Relaxed structures: P42/ncm AuI(001) on Pbam PbZrO3(001)

4 cells of AuI(001) on 1 of PbZrO3(001), with [110] along [100]; the film is strained by −2.4% and −2.8% in the plane and +2.7% along its normal. The learned potential PET-MAD placed the film on the substrate, for up to three pairs of terminations. DFT then relaxed up to 6 Å on each side of the interface, with the rest of the substrate held and the rest of the film rigid, and the same atoms of each slab alone.

The interface (24 Au, 24 I, 72 O, 24 Pb and 24 Zr atoms), relaxed in r2SCAN+rVV10:
168
Lattice="5.8805 0 0 0 11.8044 0 0 0 57.6" pbc="T T F"
Pb 0.816 1.592 6.51
Pb 3.759 4.315 6.51
O 4.185 7.847 6.814
O 1.24 9.854 6.813
Pb 4.792 10.034 6.847
Pb 1.85 7.668 6.852
O 4.606 2.264 6.977
O 1.671 3.641 6.976
O 0.28 0.316 8.403
O 3.228 5.578 8.409
O 0.258 6.092 8.645
O 3.192 11.617 8.641
Zr 4.489 7.271 8.78
Zr 1.544 10.436 8.778
Zr 4.364 1.495 8.914
Zr 1.427 4.406 8.913
O 2.529 8.52 8.919
O 5.467 9.186 8.918
O 2.973 2.888 9.42
O 0.034 3.013 9.418
O 4.12 7.146 10.843
O 1.182 10.557 10.842
O 4.71 1.018 10.922
Pb 1.242 1.543 10.901
Pb 4.179 4.365 10.901
O 1.774 4.884 10.924
Pb 1.685 7.46 10.911
Pb 4.629 10.252 10.913
O 0.182 2.816 12.685
O 3.122 3.086 12.685
O 2.759 8.718 12.685
O 5.699 8.989 12.685
Zr 4.36 1.469 12.95
Zr 1.42 4.433 12.95
Zr 4.46 7.371 12.95
Zr 1.52 10.335 12.95
O 2.94 0 13.13
O 0 5.902 13.13
O 0 0 13.337
O 2.94 5.902 13.337
Pb 1.189 1.45 14.995
O 4.562 1.858 14.995
O 1.622 4.045 14.995
Pb 4.129 4.452 14.995
Pb 1.752 7.352 14.995
O 4.259 7.76 14.995
O 1.319 9.947 14.995
Pb 4.692 10.354 14.995
O 0 0 16.653
O 2.94 5.902 16.653
O 2.94 0 16.86
O 0 5.902 16.86
Zr 4.36 1.469 17.041
Zr 1.42 4.433 17.041
Zr 4.46 7.371 17.041
Zr 1.52 10.335 17.041
O 0.182 2.816 17.306
O 3.122 3.086 17.306
O 2.759 8.718 17.306
O 5.699 8.989 17.306
O 4.705 1.11 19.092
Pb 1.231 1.52 19.092
Pb 4.172 4.382 19.092
O 1.764 4.792 19.092
O 4.116 7.013 19.092
Pb 1.709 7.422 19.092
Pb 4.649 10.284 19.092
O 1.176 10.694 19.092
O 0.182 2.816 20.878
O 3.122 3.086 20.878
O 2.759 8.718 20.878
O 5.699 8.989 20.878
Zr 4.36 1.469 21.143
Zr 1.42 4.433 21.143
Zr 4.46 7.371 21.143
Zr 1.52 10.335 21.143
O 2.94 0 21.323
O 0 5.902 21.323
O 0 0 21.53
O 2.94 5.902 21.53
Pb 1.189 1.45 23.188
O 4.562 1.858 23.188
O 1.622 4.045 23.188
Pb 4.129 4.452 23.188
Pb 1.752 7.352 23.188
O 4.259 7.76 23.188
O 1.319 9.947 23.188
Pb 4.692 10.354 23.188
O 0 0 24.846
O 2.94 5.902 24.846
O 5.879 5.906 25.005
O 2.938 11.801 25.005
Zr 4.356 1.463 25.22
Zr 1.416 4.44 25.22
Zr 4.449 7.364 25.226
Zr 1.509 10.342 25.226
O 0.14 2.847 25.536
O 3.08 3.055 25.536
O 2.791 8.755 25.553
O 5.731 8.952 25.553
O 4.582 1.141 27.294
O 1.641 4.76 27.294
O 4.203 7.017 27.291
O 1.262 10.69 27.291
Pb 1.313 1.637 27.404
Pb 4.253 4.265 27.404
Pb 1.565 7.546 27.41
Pb 4.506 10.161 27.408
O 2.849 8.848 29.027
O 5.789 8.859 29.026
O 0.073 2.896 29.061
O 3.014 3.007 29.061
Zr 4.372 1.378 29.233
Zr 1.432 4.524 29.233
Zr 4.354 7.275 29.231
Zr 1.414 10.432 29.231
O 2.865 0.043 29.456
O 5.806 5.859 29.456
O 2.86 5.952 29.614
O 5.8 11.754 29.615
I 0.03 1.501 32.281
I 2.971 4.405 32.281
I 0.037 7.39 32.258
I 2.977 10.32 32.258
Au 2.718 8.85 34.445
Au 5.658 8.86 34.445
Au 5.637 0.019 34.464
Au 2.727 2.94 34.466
Au 5.667 2.966 34.466
Au 2.697 5.886 34.464
Au 5.637 5.927 34.46
Au 2.697 11.783 34.46
I 2.639 7.381 36.643
I 5.578 10.329 36.643
I 2.64 1.457 36.654
I 5.579 4.449 36.654
I 5.566 1.476 39.464
I 2.626 4.427 39.464
I 5.566 7.378 39.464
I 2.626 10.329 39.464
Au 1.151 1.481 41.661
Au 4.092 1.483 41.657
Au 1.152 4.434 41.657
Au 4.091 4.432 41.661
Au 1.151 7.383 41.661
Au 4.092 7.385 41.657
Au 1.152 10.336 41.657
Au 4.091 10.334 41.661
I 2.621 1.48 43.851
I 5.561 4.432 43.851
I 2.621 7.383 43.851
I 5.561 10.334 43.851
I 5.565 1.477 46.653
I 2.625 4.428 46.653
I 5.565 7.379 46.653
I 2.625 10.33 46.653
Au 2.621 0.004 48.853
Au 2.621 2.949 48.855
Au 5.562 2.955 48.853
Au 2.621 5.906 48.853
Au 5.561 5.901 48.855
Au 2.621 8.852 48.855
Au 5.562 8.857 48.853
Au 5.561 11.803 48.855
I 2.612 1.48 51.061
I 5.552 4.431 51.061
I 2.612 7.382 51.061
I 5.552 10.333 51.061

The strained slab of P42/ncm AuI(001) alone (24 Au and 24 I atoms), relaxed in r2SCAN+rVV10:
48
Lattice="5.8805 0 0 0 11.8044 0 0 0 32" pbc="T T F"
I 5.392 1.482 6.613
I 2.451 4.433 6.616
I 5.391 7.384 6.615
I 2.453 10.335 6.616
Au 2.458 0.005 8.809
Au 5.398 0.009 8.809
Au 2.455 2.958 8.809
Au 5.395 2.955 8.809
Au 2.458 5.907 8.81
Au 5.398 5.909 8.809
Au 2.458 8.86 8.81
Au 5.398 8.859 8.809
I 2.46 1.482 10.999
I 5.402 4.433 10.998
I 2.461 7.384 10.999
I 5.4 10.336 10.998
I 5.408 1.494 13.793
I 2.467 4.446 13.793
I 5.408 7.397 13.793
I 2.467 10.348 13.793
Au 0.992 1.5 15.99
Au 3.934 1.501 15.985
Au 0.994 4.452 15.985
Au 3.933 4.451 15.99
Au 0.992 7.402 15.99
Au 3.934 7.403 15.985
Au 0.994 10.354 15.985
Au 3.933 10.353 15.99
I 2.463 1.499 18.18
I 5.403 4.45 18.18
I 2.463 7.401 18.18
I 5.403 10.352 18.18
I 5.407 1.495 20.982
I 2.467 4.447 20.982
I 5.407 7.398 20.982
I 2.467 10.349 20.982
Au 2.463 0.023 23.182
Au 5.403 0.017 23.184
Au 2.463 2.968 23.184
Au 5.404 2.974 23.182
Au 2.463 5.925 23.182
Au 5.403 5.919 23.184
Au 2.463 8.87 23.184
Au 5.404 8.876 23.182
I 2.454 1.498 25.39
I 5.394 4.449 25.39
I 2.454 7.4 25.39
I 5.394 10.351 25.39

The interface (24 Au, 24 I, 72 O, 24 Pb and 24 Zr atoms), relaxed in r2SCAN+rVV10:
168
Lattice="5.8805 0 0 0 11.8044 0 0 0 57.6" pbc="T T F"
Pb 1.123 1.361 6.611
Pb 4.069 4.543 6.619
Pb 1.805 7.257 6.626
Pb 4.75 10.448 6.625
O 4.814 0.945 6.749
O 1.878 4.953 6.75
O 3.997 6.843 6.752
O 1.06 10.867 6.751
O 0.334 2.697 8.431
O 3.272 3.201 8.429
O 2.614 8.608 8.431
O 5.556 9.095 8.425
Zr 4.384 1.483 8.716
Zr 1.443 4.419 8.716
Zr 4.435 7.383 8.715
Zr 1.496 10.324 8.716
O 5.875 5.896 8.784
O 2.944 11.802 8.787
O 2.935 5.903 9.254
O 5.878 11.8 9.255
Pb 1.174 1.439 10.791
O 4.551 1.85 10.779
O 1.608 4.05 10.779
Pb 4.113 4.468 10.791
Pb 1.763 7.347 10.793
O 4.275 7.749 10.778
O 1.337 9.956 10.779
Pb 4.701 10.369 10.793
O 0 0 12.443
O 2.94 5.902 12.443
O 2.94 0 12.65
O 0 5.902 12.65
Zr 4.36 1.469 12.83
Zr 1.42 4.433 12.83
Zr 4.46 7.371 12.83
Zr 1.52 10.335 12.83
O 0.182 2.816 13.095
O 3.122 3.086 13.095
O 2.759 8.718 13.095
O 5.699 8.989 13.095
O 4.705 1.11 14.881
Pb 1.231 1.52 14.881
Pb 4.172 4.382 14.881
O 1.764 4.792 14.881
O 4.116 7.013 14.881
Pb 1.709 7.422 14.881
Pb 4.649 10.284 14.881
O 1.176 10.694 14.881
O 0.182 2.816 16.667
O 3.122 3.086 16.667
O 2.759 8.718 16.667
O 5.699 8.989 16.667
Zr 4.36 1.469 16.933
Zr 1.42 4.433 16.933
Zr 4.46 7.371 16.933
Zr 1.52 10.335 16.933
O 2.94 0 17.113
O 0 5.902 17.113
O 0 0 17.32
O 2.94 5.902 17.32
Pb 1.189 1.45 18.978
O 4.562 1.858 18.978
O 1.622 4.045 18.978
Pb 4.129 4.452 18.978
Pb 1.752 7.352 18.978
O 4.259 7.76 18.978
O 1.319 9.947 18.978
Pb 4.692 10.354 18.978
O 0 0 20.636
O 2.94 5.902 20.636
O 2.94 0 20.843
O 0 5.902 20.843
Zr 4.36 1.469 21.023
Zr 1.42 4.433 21.023
Zr 4.46 7.371 21.023
Zr 1.52 10.335 21.023
O 0.182 2.816 21.288
O 3.122 3.086 21.288
O 2.759 8.718 21.288
O 5.699 8.989 21.288
O 4.705 1.11 23.074
Pb 1.231 1.52 23.074
Pb 4.172 4.382 23.074
O 1.764 4.792 23.074
O 4.116 7.013 23.074
Pb 1.709 7.422 23.074
Pb 4.649 10.284 23.074
O 1.176 10.694 23.074
O 0.149 2.831 24.832
O 3.09 3.07 24.827
O 2.784 8.75 24.819
O 5.723 8.957 24.814
Zr 4.358 1.475 25.107
Zr 1.419 4.426 25.107
Zr 4.429 7.387 25.113
Zr 1.488 10.317 25.113
O 2.913 0.008 25.316
O 5.857 5.893 25.314
O 2.927 5.9 25.572
O 5.861 11.803 25.573
O 4.402 1.817 27.177
O 1.48 4.082 27.177
O 4.38 7.718 27.182
O 1.42 9.983 27.181
Pb 1.269 1.312 27.268
Pb 4.205 4.587 27.261
Pb 1.579 7.216 27.34
Pb 4.523 10.489 27.327
O 5.862 0.018 28.859
O 2.931 5.878 28.861
O 0.003 5.939 29.021
O 2.931 11.768 29.018
Zr 4.299 1.575 29.119
Zr 1.363 4.322 29.119
Zr 4.413 7.472 29.122
Zr 1.468 10.23 29.122
O 5.855 2.909 29.419
O 2.914 2.988 29.433
O 2.796 8.718 29.401
O 5.737 8.984 29.417
I 0.004 1.451 32.153
I 2.944 4.45 32.156
I 0.014 7.368 32.174
I 2.954 10.334 32.171
Au 2.689 0.009 34.346
Au 5.603 2.925 34.348
Au 2.663 2.974 34.349
Au 5.63 5.888 34.35
Au 5.63 11.799 34.348
Au 2.691 5.905 34.35
Au 5.611 8.838 34.363
Au 2.671 8.866 34.363
I 2.605 1.487 36.536
I 5.545 4.409 36.537
I 2.606 7.38 36.547
I 5.546 10.327 36.546
I 5.532 1.473 39.353
I 2.592 4.424 39.353
I 5.532 7.375 39.353
I 2.592 10.326 39.353
Au 4.059 1.479 41.546
Au 1.119 4.43 41.546
Au 4.059 7.382 41.546
Au 1.119 10.333 41.546
Au 1.117 1.478 41.55
Au 4.057 4.429 41.55
Au 1.117 7.38 41.55
Au 4.057 10.331 41.55
I 2.588 1.477 43.74
I 5.528 4.428 43.74
I 2.588 7.379 43.74
I 5.528 10.331 43.74
I 5.532 1.474 46.542
I 2.592 4.425 46.542
I 5.532 7.376 46.542
I 2.592 10.327 46.542
Au 2.588 0.001 48.742
Au 2.588 2.946 48.745
Au 5.528 2.952 48.742
Au 2.588 5.903 48.742
Au 5.528 5.897 48.745
Au 2.588 8.848 48.745
Au 5.528 8.854 48.742
Au 5.528 11.799 48.745
I 2.578 1.476 50.951
I 5.519 4.427 50.951
I 2.578 7.378 50.951
I 5.519 10.329 50.951

The interface (24 Au, 24 I, 72 O, 24 Pb and 24 Zr atoms), relaxed in r2SCAN+rVV10:
168
Lattice="5.8805 0 0 0 11.8044 0 0 0 57.6" pbc="T T F"
O 0.055 2.835 6.54
O 2.994 3.064 6.541
O 2.888 8.742 6.538
O 5.832 8.959 6.528
O 2.938 0.002 6.814
Zr 4.312 1.585 6.842
Zr 1.372 4.317 6.844
O 5.872 5.895 6.82
Zr 4.505 7.492 6.841
Zr 1.564 10.216 6.845
O 2.937 5.903 7.125
O 0.001 11.802 7.124
Pb 1.255 1.322 8.64
Pb 4.201 4.589 8.637
Pb 1.68 7.224 8.649
Pb 4.617 10.495 8.655
O 4.401 1.775 8.781
O 1.453 4.12 8.782
O 4.426 7.681 8.782
O 1.484 10.019 8.784
O 0.002 0 10.379
O 2.937 5.905 10.376
O 5.878 5.901 10.718
O 2.945 11.802 10.715
Zr 4.368 1.481 10.858
Zr 1.427 4.426 10.857
Zr 4.452 7.381 10.857
Zr 1.513 10.328 10.858
O 0.182 2.816 11.114
O 3.122 3.086 11.114
O 2.759 8.718 11.114
O 5.699 8.989 11.114
O 4.705 1.11 12.9
Pb 1.231 1.52 12.9
Pb 4.172 4.382 12.9
O 1.764 4.792 12.9
O 4.116 7.013 12.9
Pb 1.709 7.422 12.9
Pb 4.649 10.284 12.9
O 1.176 10.694 12.9
O 0.182 2.816 14.686
O 3.122 3.086 14.686
O 2.759 8.718 14.686
O 5.699 8.989 14.686
Zr 4.36 1.469 14.952
Zr 1.42 4.433 14.952
Zr 4.46 7.371 14.952
Zr 1.52 10.335 14.952
O 2.94 0 15.132
O 0 5.902 15.132
O 0 0 15.339
O 2.94 5.902 15.339
Pb 1.189 1.45 16.997
O 4.562 1.858 16.997
O 1.622 4.045 16.997
Pb 4.129 4.452 16.997
Pb 1.752 7.352 16.997
O 4.259 7.76 16.997
O 1.319 9.947 16.997
Pb 4.692 10.354 16.997
O 0 0 18.655
O 2.94 5.902 18.655
O 2.94 0 18.862
O 0 5.902 18.862
Zr 4.36 1.469 19.042
Zr 1.42 4.433 19.042
Zr 4.46 7.371 19.042
Zr 1.52 10.335 19.042
O 0.182 2.816 19.308
O 3.122 3.086 19.308
O 2.759 8.718 19.308
O 5.699 8.989 19.308
O 4.705 1.11 21.093
Pb 1.231 1.52 21.093
Pb 4.172 4.382 21.093
O 1.764 4.792 21.093
O 4.116 7.013 21.093
Pb 1.709 7.422 21.093
Pb 4.649 10.284 21.093
O 1.176 10.694 21.093
O 0.182 2.816 22.879
O 3.122 3.086 22.879
O 2.759 8.718 22.879
O 5.699 8.989 22.879
Zr 4.36 1.469 23.145
Zr 1.42 4.433 23.145
Zr 4.46 7.371 23.145
Zr 1.52 10.335 23.145
O 2.94 0 23.325
O 0 5.902 23.325
O 0 0 23.532
O 2.94 5.902 23.532
Pb 1.173 1.44 25.178
O 4.561 1.853 25.197
O 1.621 4.048 25.197
Pb 4.113 4.461 25.177
Pb 1.767 7.343 25.178
O 4.26 7.755 25.197
O 1.32 9.95 25.197
Pb 4.708 10.364 25.178
O 0 0 26.744
O 2.94 5.901 26.742
O 0.001 5.902 27.203
O 2.941 11.803 27.203
Zr 4.387 1.481 27.254
Zr 1.447 4.42 27.254
Zr 4.433 7.383 27.254
Zr 1.493 10.323 27.255
O 0.339 2.696 27.537
O 3.279 3.205 27.537
O 2.601 8.598 27.537
O 5.541 9.108 27.537
O 4.82 0.944 29.212
O 1.878 4.956 29.213
O 4.002 6.846 29.212
O 1.06 10.859 29.212
Pb 1.148 1.356 29.345
Pb 4.087 4.545 29.345
Pb 1.792 7.257 29.344
Pb 4.732 10.447 29.344
I 4.401 1.466 32.248
I 1.462 4.407 32.247
I 4.415 7.369 32.247
I 1.475 10.309 32.247
Au 4.407 0.011 34.47
Au 4.397 2.918 34.466
Au 1.457 2.954 34.465
Au 1.467 5.862 34.47
Au 4.41 5.913 34.469
Au 4.419 8.82 34.466
Au 1.479 8.856 34.465
Au 1.469 11.764 34.47
I 1.463 1.459 36.646
I 4.405 4.414 36.646
I 1.471 7.361 36.646
I 4.413 10.316 36.646
I 4.41 1.46 39.461
I 1.469 4.411 39.461
I 4.41 7.362 39.461
I 1.469 10.313 39.461
Au 2.936 1.467 41.653
Au 5.875 1.465 41.657
Au 2.935 4.416 41.657
Au 5.877 4.418 41.653
Au 2.936 7.369 41.653
Au 5.875 7.367 41.657
Au 2.935 10.318 41.657
Au 5.877 10.32 41.653
I 1.465 1.465 43.847
I 4.405 4.416 43.847
I 1.465 7.367 43.847
I 4.405 10.318 43.847
I 4.409 1.461 46.649
I 1.469 4.412 46.649
I 4.409 7.363 46.649
I 1.469 10.314 46.649
Au 4.405 2.939 48.849
Au 1.465 5.891 48.849
Au 4.405 8.842 48.849
Au 1.465 11.793 48.849
Au 1.465 2.933 48.852
Au 4.405 5.885 48.852
Au 1.465 8.836 48.852
Au 4.405 11.787 48.852
I 1.456 1.464 51.058
I 4.396 4.415 51.058
I 1.456 7.366 51.058
I 4.396 10.317 51.058
